Relaxed structures from a DFT study of Ni on Ti's site at the coherent twin boundary through the cations on (111) in TiN (Fm-3m)

They can include metastable forms and reference structures, such as a clean host or a free molecule. Learned potentials proposed many of the starting structures, and made any amorphous part.

A guest at one site (N126NiTi125, net moment 1.1 μB), relaxed in r2SCAN:
252
Lattice="8.9782 0 0 -4.4891 7.7754 0 0 0 34.3876" pbc="T T T"
Ti 1.496 0.866 1.149
Ti 5.985 3.459 1.145
Ti 1.496 6.049 1.135
Ti 4.489 0.867 1.152
Ti 7.482 0.867 1.152
Ti -0.002 3.458 1.152
Ti 2.994 3.458 1.152
Ti -1.497 6.049 1.151
Ti 4.489 6.049 1.151
N 0.001 1.73 2.369
N 2.992 1.73 2.369
N 5.985 1.731 2.366
N -1.496 4.32 2.367
N 1.496 4.319 2.367
N 4.489 4.32 2.367
N -2.993 6.914 2.37
N -0.003 6.916 2.364
N 2.996 6.916 2.364
Ti 0.006 0.007 3.591
Ti 2.987 0.007 3.591
Ti 1.496 2.585 3.589
Ti 4.492 2.592 3.586
Ti 7.479 2.592 3.586
Ti 0.002 5.193 3.577
Ti 2.991 5.193 3.577
Ti 5.985 5.178 3.581
Ti 1.496 7.769 3.574
N 1.496 0.866 4.829
N 4.484 0.868 4.82
N 7.487 0.868 4.82
N 0 3.455 4.817
N 2.992 3.455 4.817
N 5.985 3.456 4.82
N -1.5 6.046 4.819
N 4.493 6.046 4.819
N 1.496 6.059 4.79
Ti 5.985 1.728 6.03
Ti -1.5 4.311 6.038
Ti 1.496 4.349 6.016
Ti 4.493 4.311 6.038
Ti -2.993 6.919 6.044
Ti 0.017 6.904 6.019
Ti 2.975 6.904 6.019
Ti 0.029 1.727 6.08
Ti 2.964 1.727 6.08
N -1.484 2.584 7.236
N 4.476 2.584 7.236
N 1.496 2.668 7.193
N 0.001 5.186 7.225
N 2.992 5.186 7.225
N 5.985 5.175 7.228
N -1.455 7.761 7.211
N 1.496 7.774 7.227
N 4.447 7.761 7.211
Ni 1.496 0.346 8.523
Ti 4.509 0.845 8.523
Ti 7.462 0.845 8.523
Ti 5.985 3.443 8.523
Ti 0.034 3.467 8.523
Ti 2.959 3.467 8.523
Ti -1.469 6.026 8.523
Ti 1.496 6.043 8.523
Ti 4.462 6.026 8.523
N -1.484 2.584 9.809
N 4.476 2.584 9.809
N 0.001 5.186 9.82
N 2.992 5.186 9.82
N 5.985 5.175 9.817
N -1.455 7.761 9.834
N 1.496 7.774 9.818
N 4.447 7.761 9.834
N 1.496 2.668 9.852
Ti 0.029 1.727 10.966
Ti 2.964 1.727 10.966
Ti 5.985 1.728 11.016
Ti -1.5 4.311 11.008
Ti 1.496 4.349 11.029
Ti 4.493 4.311 11.008
Ti -2.993 6.919 11.001
Ti 0.017 6.904 11.026
Ti 2.975 6.904 11.026
N 1.496 0.866 12.216
N 4.484 0.868 12.226
N 7.487 0.868 12.226
N 0 3.455 12.228
N 2.992 3.455 12.228
N 5.985 3.456 12.226
N -1.5 6.046 12.226
N 4.493 6.046 12.226
N 1.496 6.059 12.255
Ti 0.006 0.007 13.454
Ti 2.987 0.007 13.454
Ti 1.496 2.585 13.456
Ti 4.492 2.592 13.459
Ti 7.479 2.592 13.459
Ti 0.002 5.193 13.468
Ti 2.991 5.193 13.468
Ti 5.985 5.178 13.464
Ti 1.496 7.77 13.471
N 0.001 1.73 14.676
N 2.992 1.73 14.676
N 5.985 1.731 14.679
N -1.496 4.32 14.679
N 1.496 4.319 14.678
N 4.489 4.32 14.679
N -2.993 6.914 14.675
N -0.003 6.916 14.681
N 2.996 6.916 14.681
Ti 1.496 0.866 15.896
Ti 4.489 0.867 15.893
Ti 7.482 0.867 15.893
Ti -0.002 3.458 15.894
Ti 2.994 3.458 15.894
Ti 5.985 3.459 15.9
Ti -1.497 6.049 15.894
Ti 1.496 6.049 15.91
Ti 4.489 6.049 15.894
N 0 0.002 17.119
N 2.993 0.002 17.119
N 5.985 0.004 17.12
N -1.496 2.593 17.12
N 1.496 2.594 17.119
N 4.489 2.593 17.12
N -2.993 5.187 17.12
N -0.001 5.185 17.121
N 2.994 5.185 17.121
Ti 0 1.73 18.344
Ti 2.993 1.73 18.344
Ti 5.985 1.728 18.343
Ti -1.494 4.322 18.342
Ti 1.496 4.321 18.343
Ti 4.487 4.322 18.342
Ti -2.993 6.913 18.344
Ti 0 6.914 18.345
Ti 2.993 6.914 18.345
N 1.496 0.866 19.56
N 4.489 0.866 19.561
N 7.482 0.866 19.561
N 0 3.458 19.561
N 2.993 3.458 19.561
N 5.985 3.458 19.559
N -1.497 6.05 19.561
N 1.496 6.049 19.56
N 4.489 6.05 19.561
Ti 0.001 0.003 20.776
Ti 2.992 0.003 20.776
Ti 5.985 0.002 20.776
Ti -1.497 2.594 20.776
Ti 1.496 2.593 20.775
Ti 4.49 2.594 20.776
Ti -2.993 5.186 20.776
Ti 0 5.186 20.776
Ti 2.993 5.186 20.776
N 0 1.73 22.013
N 2.992 1.73 22.013
N 5.985 1.73 22.014
N -1.496 4.321 22.013
N 1.496 4.321 22.014
N 4.489 4.321 22.013
N -2.993 6.914 22.013
N 0 6.913 22.013
N 2.993 6.913 22.013
Ti 1.496 0.865 23.233
Ti 4.489 0.866 23.233
Ti 7.482 0.866 23.233
Ti 0 3.458 23.233
Ti 2.993 3.458 23.233
Ti 5.985 3.458 23.232
Ti -1.497 6.049 23.232
Ti 1.496 6.05 23.234
Ti 4.489 6.049 23.232
N 0 0.002 24.422
N 2.993 0.002 24.422
N 5.985 0.002 24.422
N -1.497 2.594 24.422
N 1.496 2.594 24.422
N 4.489 2.594 24.422
N -2.993 5.185 24.422
N 0 5.186 24.422
N 2.993 5.186 24.422
Ti 0 1.73 25.716
Ti 2.993 1.73 25.716
Ti 5.985 1.73 25.716
Ti -1.496 4.322 25.716
Ti 1.496 4.321 25.716
Ti 4.489 4.322 25.716
Ti -2.993 6.913 25.716
Ti 0 6.913 25.716
Ti 2.993 6.913 25.716
N 0 0.002 27.011
N 2.993 0.002 27.011
N 5.985 0.002 27.011
N -1.497 2.594 27.011
N 1.496 2.594 27.011
N 4.489 2.594 27.011
N -2.993 5.185 27.011
N 0 5.186 27.011
N 2.993 5.186 27.011
Ti 1.496 0.865 28.2
Ti 4.489 0.866 28.2
Ti 7.482 0.866 28.2
Ti 0 3.458 28.2
Ti 2.993 3.458 28.2
Ti 5.985 3.458 28.2
Ti -1.497 6.049 28.2
Ti 1.496 6.05 28.199
Ti 4.489 6.049 28.2
N 0 1.73 29.42
N 2.992 1.73 29.42
N 5.985 1.73 29.419
N -1.496 4.321 29.42
N 1.496 4.321 29.419
N 4.489 4.321 29.42
N -2.993 6.914 29.42
N 0 6.913 29.42
N 2.993 6.913 29.42
Ti 0.001 0.003 30.657
Ti 2.992 0.003 30.657
Ti 5.985 0.002 30.657
Ti -1.497 2.594 30.657
Ti 1.496 2.593 30.658
Ti 4.49 2.594 30.657
Ti -2.993 5.186 30.657
Ti 0 5.186 30.657
Ti 2.993 5.186 30.657
N 1.496 0.866 31.873
N 4.489 0.866 31.872
N 7.482 0.866 31.872
N 0 3.458 31.871
N 2.993 3.458 31.871
N 5.985 3.458 31.874
N -1.497 6.05 31.872
N 1.496 6.049 31.873
N 4.489 6.05 31.872
Ti 0 1.73 33.089
Ti 2.993 1.73 33.089
Ti 5.985 1.728 33.09
Ti -1.494 4.322 33.091
Ti 1.496 4.321 33.089
Ti 4.487 4.322 33.091
Ti -2.993 6.913 33.089
Ti 0 6.914 33.088
Ti 2.993 6.914 33.088
N 0 0.002 34.314
N 2.993 0.002 34.314
N 5.985 0.004 34.313
N -1.496 2.593 34.313
N 1.496 2.594 34.314
N 4.489 2.593 34.313
N -2.993 5.187 34.313
N -0.001 5.185 34.312
N 2.994 5.185 34.312

A guest at one site (N126NiTi125), relaxed in r2SCAN:
252
Lattice="8.9782 0 0 -4.4891 7.7754 0 0 0 34.3876" pbc="T T T"
Ti 7.476 0.855 1.14
Ti -0.004 3.461 1.148
Ti -1.495 6.044 1.148
Ti 4.477 6.049 1.14
Ti 1.494 0.864 1.157
Ti 4.486 0.87 1.157
Ti 2.995 3.452 1.157
Ti 5.989 3.459 1.157
Ti 1.507 6.055 1.151
N 3 6.917 2.342
N 0.001 1.736 2.367
N 2.993 1.729 2.377
N 5.983 1.734 2.369
N -1.495 4.322 2.376
N 1.493 4.313 2.371
N 4.492 4.316 2.369
N -2.986 6.909 2.367
N -0.009 6.913 2.371
Ti 2.991 5.211 3.543
Ti 1.518 7.762 3.543
Ti 4.458 7.758 3.547
Ti 3.002 0.031 3.621
Ti 1.527 2.586 3.621
Ti 4.47 2.582 3.626
Ti 7.482 2.586 3.582
Ti 0 5.185 3.596
Ti 5.979 5.189 3.582
N 1.408 0.814 4.723
N 4.565 0.848 4.775
N 7.476 0.862 4.817
N 0.003 3.452 4.827
N 3.016 3.531 4.775
N 5.988 3.459 4.826
N 1.497 6.049 4.815
N 4.484 6.045 4.817
N -1.499 6.054 4.827
Ti 0.011 1.737 6.046
Ti -2.98 6.918 6.046
Ti 2.984 6.908 6.02
Ni 2.539 1.467 6.064
Ti 5.92 1.738 6.054
Ti -1.491 4.324 6.065
Ti 1.526 4.265 6.057
Ti 4.464 4.26 6.054
Ti -0.034 6.966 6.057
N 5.982 0.005 7.231
N 8.975 -0.001 7.229
N 7.484 2.584 7.227
N 0.009 5.19 7.224
N 2.994 5.179 7.231
N 5.978 5.191 7.227
N 1.467 2.63 7.274
N 4.541 2.623 7.254
N -1.479 7.733 7.274
Ti 1.512 0.874 8.524
Ti 4.479 0.88 8.505
Ti 7.482 0.857 8.522
Ti 3 3.441 8.505
Ti 6.013 3.472 8.545
Ti 1.503 6.053 8.52
Ti 4.482 6.052 8.522
Ti -0.019 3.469 8.551
Ti -1.495 6.026 8.551
N 0.005 0.004 9.821
N 5.985 0.004 9.819
N -1.495 2.59 9.826
N 1.496 2.599 9.825
N 4.498 2.598 9.821
N -2.995 5.188 9.826
N 0.005 5.187 9.821
N 2.995 5.182 9.819
N -1.492 7.773 9.825
Ti 0.004 1.727 10.994
Ti 2.994 1.73 11.011
Ti 5.988 1.729 10.994
Ti -1.492 4.324 11.022
Ti 1.5 4.323 10.994
Ti 4.491 4.323 10.994
Ti -2.993 6.918 10.994
Ti 0.004 6.915 10.994
Ti 2.996 6.915 11.01
N 1.497 0.866 12.23
N 4.493 0.866 12.227
N 7.484 0.866 12.228
N 0.003 3.457 12.228
N 2.996 3.46 12.227
N 5.987 3.458 12.227
N 1.499 6.05 12.227
N -1.494 6.051 12.228
N 4.492 6.05 12.228
Ti 0.004 0.003 13.468
Ti 2.996 -0.001 13.466
Ti 5.984 0.004 13.468
Ti -1.495 2.59 13.471
Ti 1.497 2.597 13.466
Ti 4.493 2.595 13.467
Ti -2.995 5.188 13.471
Ti 0.007 5.189 13.473
Ti 2.995 5.182 13.468
N 0.003 1.73 14.68
N 2.994 1.73 14.677
N 5.987 1.73 14.68
N -1.494 4.322 14.678
N 1.499 4.321 14.68
N 4.491 4.322 14.68
N -2.99 6.914 14.68
N 0.002 6.914 14.68
N 2.995 6.914 14.677
Ti 1.498 0.866 15.894
Ti 4.493 0.865 15.893
Ti 7.484 0.867 15.896
Ti 0.002 3.458 15.895
Ti 2.995 3.46 15.893
Ti 5.987 3.458 15.895
Ti 1.498 6.05 15.893
Ti 4.492 6.05 15.896
Ti -1.495 6.05 15.895
N 0.002 0.002 17.121
N 2.995 0.003 17.121
N 5.988 0.002 17.122
N -1.495 2.595 17.121
N 1.499 2.594 17.121
N 4.491 2.594 17.121
N -2.99 5.185 17.121
N 0.002 5.186 17.121
N 2.994 5.186 17.122
Ti 0.002 1.73 18.347
Ti 2.994 1.73 18.347
Ti 5.987 1.73 18.347
Ti -1.495 4.322 18.347
Ti 1.498 4.321 18.348
Ti 4.491 4.322 18.347
Ti -2.991 6.914 18.347
Ti 0.002 6.914 18.348
Ti 2.995 6.914 18.346
N 1.498 0.866 19.562
N 4.491 0.866 19.561
N 7.484 0.866 19.562
N 0.001 3.458 19.562
N 2.995 3.458 19.561
N 5.987 3.458 19.562
N -1.495 6.049 19.562
N 1.498 6.05 19.562
N 4.491 6.05 19.562
Ti 0.002 0.002 20.775
Ti 2.995 0.003 20.775
Ti 5.987 0.002 20.775
Ti -1.494 2.594 20.775
Ti 1.499 2.594 20.775
Ti 4.489 2.593 20.775
Ti -2.991 5.186 20.775
Ti 0.002 5.186 20.775
Ti 2.994 5.186 20.775
N 0.001 1.73 22.014
N 2.994 1.73 22.015
N 5.987 1.73 22.014
N -1.495 4.322 22.015
N 1.498 4.321 22.014
N 4.491 4.322 22.014
N -2.991 6.913 22.014
N 0.001 6.913 22.014
N 2.994 6.913 22.015
Ti 1.498 0.866 23.235
Ti 4.49 0.866 23.235
Ti 7.483 0.865 23.235
Ti 0.001 3.458 23.235
Ti 2.994 3.457 23.235
Ti 5.987 3.458 23.235
Ti -1.495 6.049 23.235
Ti 1.498 6.05 23.235
Ti 4.49 6.05 23.235
N 0.001 0.002 24.423
N 2.994 0.002 24.422
N 5.987 0.002 24.423
N -1.495 2.594 24.423
N 1.498 2.594 24.422
N 4.491 2.594 24.423
N -2.991 5.185 24.423
N 0.001 5.185 24.423
N 2.994 5.186 24.423
Ti 0.001 1.73 25.717
Ti 2.994 1.73 25.717
Ti 5.987 1.73 25.717
Ti -1.495 4.322 25.718
Ti 1.497 4.321 25.717
Ti 4.49 4.321 25.717
Ti -2.992 6.913 25.717
Ti 0 6.913 25.717
Ti 2.994 6.913 25.717
N 0.001 0.002 27.012
N 2.994 0.002 27.011
N 5.986 0.002 27.012
N -1.495 2.593 27.012
N 1.498 2.593 27.011
N 4.49 2.593 27.011
N -2.992 5.185 27.012
N 0.001 5.185 27.012
N 2.994 5.185 27.012
Ti 1.498 0.866 28.201
Ti 4.49 0.865 28.202
Ti 7.483 0.866 28.199
Ti 0.003 3.457 28.2
Ti 2.993 3.458 28.202
Ti 5.984 3.456 28.198
Ti 1.498 6.049 28.198
Ti 4.49 6.049 28.199
Ti -1.495 6.052 28.2
N 0 1.73 29.419
N 2.994 1.73 29.42
N 5.987 1.731 29.419
N -1.497 4.321 29.42
N 1.496 4.321 29.419
N 4.491 4.321 29.419
N -2.992 6.912 29.419
N 0 6.912 29.419
N 2.994 6.913 29.422
Ti 0.004 0.003 30.657
Ti 2.993 0.002 30.66
Ti 5.982 0.002 30.656
Ti -1.495 2.591 30.663
Ti 1.497 2.592 30.66
Ti 4.489 2.593 30.658
Ti -2.994 5.187 30.663
Ti 0.004 5.187 30.661
Ti 2.992 5.182 30.656
N 1.495 0.865 31.873
N 4.491 0.865 31.874
N 7.482 0.866 31.872
N 0.002 3.457 31.872
N 2.994 3.459 31.874
N 5.985 3.456 31.871
N -1.495 6.05 31.872
N 1.497 6.049 31.874
N 4.49 6.048 31.872
Ti 0.003 1.734 33.09
Ti 2.991 1.728 33.089
Ti 5.986 1.735 33.092
Ti -1.498 4.32 33.081
Ti 1.493 4.32 33.092
Ti 4.495 4.318 33.092
Ti -2.987 6.913 33.09
Ti -0.002 6.91 33.092
Ti 2.996 6.914 33.074
N 0.003 0.003 34.306
N 2.994 0.002 34.318
N 5.981 0.002 34.305
N -1.496 2.594 34.313
N 1.498 2.593 34.318
N 4.489 2.593 34.317
N -2.992 5.185 34.313
N -0.001 5.184 34.312
N 2.991 5.18 34.305

A guest at one site (N126NiTi125), relaxed in r2SCAN:
252
Lattice="8.9782 0 0 -4.4891 7.7754 0 0 0 34.3876" pbc="T T T"
Ti -0.001 3.488 1.105
Ti -1.47 6.031 1.105
Ti 1.466 6.031 1.105
Ti 1.469 0.849 1.184
Ti 7.506 0.849 1.184
Ti 4.487 0.866 1.151
Ti 2.993 3.454 1.151
Ti 5.982 3.454 1.151
Ti 4.487 6.077 1.184
N -0.002 1.771 2.31
N -2.956 6.889 2.31
N 2.953 6.889 2.31
N 2.992 1.728 2.365
N 5.983 1.728 2.365
N -1.502 4.317 2.365
N 1.499 4.317 2.365
N 4.488 4.318 2.365
N -0.002 6.915 2.365
Ti -1.469 2.554 3.559
Ti 1.466 2.554 3.559
Ti 4.487 2.591 3.603
Ti -3.012 5.227 3.559
Ti -0.002 5.183 3.576
Ti 3.009 5.227 3.559
Ti -1.545 7.769 3.559
Ti 1.542 7.769 3.559
Ni 8.977 0 4.184
N 1.577 0.911 4.847
N 4.488 0.862 4.818
N 7.399 0.911 4.847
N -0.002 3.451 4.812
N 2.99 3.456 4.818
N 5.985 3.456 4.818
N -1.501 6.049 4.812
N 1.498 6.049 4.812
N 4.487 5.953 4.847
Ti -0.002 1.732 6.029
Ti -1.501 4.317 6.027
Ti 1.498 4.317 6.027
Ti -2.99 6.909 6.029
Ti -0.002 6.915 6.027
Ti 2.987 6.909 6.03
Ti 2.996 1.73 6.091
Ti 5.979 1.73 6.091
Ti 4.487 4.314 6.091
N 8.977 0 7.237
N -1.492 2.591 7.229
N 1.489 2.591 7.229
N 4.488 2.591 7.242
N -2.992 5.189 7.229
N -0.002 5.183 7.219
N 2.989 5.189 7.229
N -1.502 7.77 7.229
N 1.499 7.77 7.229
Ti 1.492 0.862 8.529
Ti 4.488 0.857 8.528
Ti 7.483 0.862 8.529
Ti -0.002 3.46 8.524
Ti 2.985 3.459 8.528
Ti 5.99 3.459 8.528
Ti -1.494 6.045 8.524
Ti 1.49 6.044 8.524
Ti 4.488 6.05 8.529
N 2.99 0.001 9.82
N 5.985 0.001 9.82
N 8.977 0 9.82
N 1.495 2.589 9.82
N 4.488 2.591 9.823
N 7.48 2.59 9.82
N -0.002 5.183 9.817
N 2.993 5.184 9.82
N 5.982 5.184 9.82
Ti -0.002 1.728 11.01
Ti 2.991 1.727 11.013
Ti 5.984 1.727 11.013
Ti -1.497 4.32 11.011
Ti 1.494 4.319 11.011
Ti 4.488 4.32 11.013
Ti -2.994 6.911 11.01
Ti -0.002 6.91 11.011
Ti 2.991 6.911 11.01
N 1.495 0.864 12.229
N 4.488 0.863 12.227
N 7.48 0.864 12.229
N -0.002 3.455 12.228
N 2.991 3.456 12.227
N 5.985 3.456 12.227
N -1.498 6.047 12.228
N 1.495 6.047 12.228
N 4.488 6.047 12.229
Ti 2.992 -0.001 13.466
Ti 8.977 0 13.467
Ti 1.495 2.592 13.466
Ti 4.488 2.591 13.466
Ti 7.48 2.592 13.466
Ti -0.002 5.183 13.465
Ti 2.991 5.183 13.466
Ti 5.984 5.183 13.466
Ti 1.495 7.775 13.466
N -0.002 1.727 14.681
N 2.991 1.727 14.681
N 5.984 1.727 14.681
N -1.498 4.319 14.681
N 1.495 4.319 14.681
N 4.488 4.319 14.681
N -2.994 6.911 14.681
N -0.002 6.911 14.681
N 2.991 6.911 14.681
Ti 1.495 0.863 15.897
Ti 4.488 0.864 15.897
Ti 7.481 0.863 15.897
Ti -0.002 3.456 15.897
Ti 2.992 3.455 15.897
Ti 5.984 3.455 15.897
Ti -1.498 6.047 15.897
Ti 1.495 6.047 15.897
Ti 4.488 6.047 15.897
N 2.991 0 17.121
N 5.984 0 17.121
N 8.977 0 17.121
N 1.495 2.591 17.121
N 4.488 2.591 17.12
N 7.48 2.591 17.121
N -0.002 5.183 17.12
N 2.991 5.183 17.121
N 5.984 5.183 17.121
Ti -0.002 1.727 18.345
Ti 2.991 1.728 18.345
Ti 5.984 1.728 18.345
Ti -1.497 4.32 18.345
Ti 1.494 4.32 18.345
Ti 4.488 4.319 18.345
Ti -2.994 6.911 18.345
Ti -0.002 6.91 18.345
Ti 2.991 6.911 18.345
N 1.495 0.864 19.561
N 4.488 0.864 19.561
N 7.48 0.864 19.561
N -0.002 3.455 19.561
N 2.991 3.455 19.561
N 5.984 3.455 19.561
N -1.498 6.047 19.561
N 1.495 6.047 19.561
N 4.488 6.047 19.561
Ti 2.991 0 20.775
Ti 5.984 0 20.775
Ti 8.977 0 20.775
Ti 1.495 2.591 20.775
Ti 4.488 2.591 20.776
Ti 7.48 2.591 20.775
Ti -0.002 5.183 20.775
Ti 2.991 5.183 20.775
Ti 5.984 5.183 20.775
N -0.002 1.728 22.012
N 2.991 1.727 22.012
N 5.984 1.727 22.012
N -1.498 4.319 22.013
N 1.495 4.319 22.013
N 4.488 4.319 22.012
N -2.994 6.911 22.012
N -0.002 6.911 22.013
N 2.991 6.911 22.012
Ti 1.495 0.863 23.232
Ti 4.488 0.864 23.233
Ti 7.48 0.863 23.232
Ti -0.002 3.455 23.232
Ti 2.991 3.455 23.233
Ti 5.984 3.455 23.233
Ti -1.498 6.047 23.232
Ti 1.495 6.047 23.232
Ti 4.488 6.047 23.232
N 2.991 -0.001 24.42
N 5.984 -0.001 24.42
N 8.977 0 24.42
N 1.494 2.591 24.42
N 4.488 2.591 24.421
N 7.481 2.591 24.42
N -0.002 5.183 24.42
N 2.991 5.184 24.42
N 5.984 5.184 24.42
Ti -0.002 1.727 25.713
Ti 2.991 1.727 25.714
Ti 5.984 1.727 25.714
Ti -1.498 4.319 25.714
Ti 1.495 4.319 25.714
Ti 4.488 4.319 25.714
Ti -2.995 6.911 25.713
Ti -0.002 6.911 25.714
Ti 2.991 6.911 25.713
N 2.991 0 27.008
N 5.984 0 27.008
N 8.977 0 27.007
N 1.496 2.591 27.008
N 4.488 2.591 27.009
N 7.48 2.591 27.008
N -0.002 5.183 27.009
N 2.992 5.183 27.008
N 5.983 5.183 27.008
Ti 1.496 0.864 28.197
Ti 4.488 0.864 28.202
Ti 7.48 0.864 28.197
Ti -0.001 3.454 28.191
Ti 2.992 3.455 28.202
Ti 5.983 3.455 28.202
Ti -1.499 6.048 28.191
Ti 1.496 6.048 28.191
Ti 4.488 6.046 28.197
N -0.002 1.729 29.416
N 2.99 1.727 29.414
N 5.985 1.727 29.414
N -1.498 4.319 29.415
N 1.495 4.319 29.415
N 4.488 4.32 29.414
N -2.993 6.91 29.416
N -0.002 6.911 29.415
N 2.99 6.91 29.416
Ti 4.488 2.591 30.648
Ti -0.002 5.183 30.648
Ti 2.989 0.006 30.655
Ti 5.986 0.006 30.654
Ti 8.977 0 30.66
Ti 1.5 2.587 30.655
Ti 7.476 2.587 30.655
Ti 2.998 5.181 30.654
Ti 5.977 5.181 30.655
N 1.495 0.863 31.87
N 4.488 0.862 31.868
N 7.48 0.863 31.87
N -0.002 3.452 31.863
N 2.99 3.456 31.868
N 5.985 3.456 31.868
N -1.501 6.049 31.863
N 1.498 6.049 31.863
N 4.488 6.047 31.87
Ti -0.002 1.729 33.077
Ti 2.991 1.727 33.087
Ti 5.984 1.727 33.087
Ti -1.492 4.323 33.081
Ti 1.488 4.323 33.081
Ti 4.488 4.319 33.087
Ti -2.993 6.91 33.077
Ti -0.002 6.904 33.081
Ti 2.99 6.91 33.077
N 2.989 0.002 34.309
N 5.986 0.002 34.309
N 8.977 0 34.305
N 1.496 2.588 34.309
N 4.488 2.591 34.312
N 7.479 2.589 34.309
N -0.002 5.183 34.27
N 2.994 5.184 34.309
N 5.981 5.184 34.309
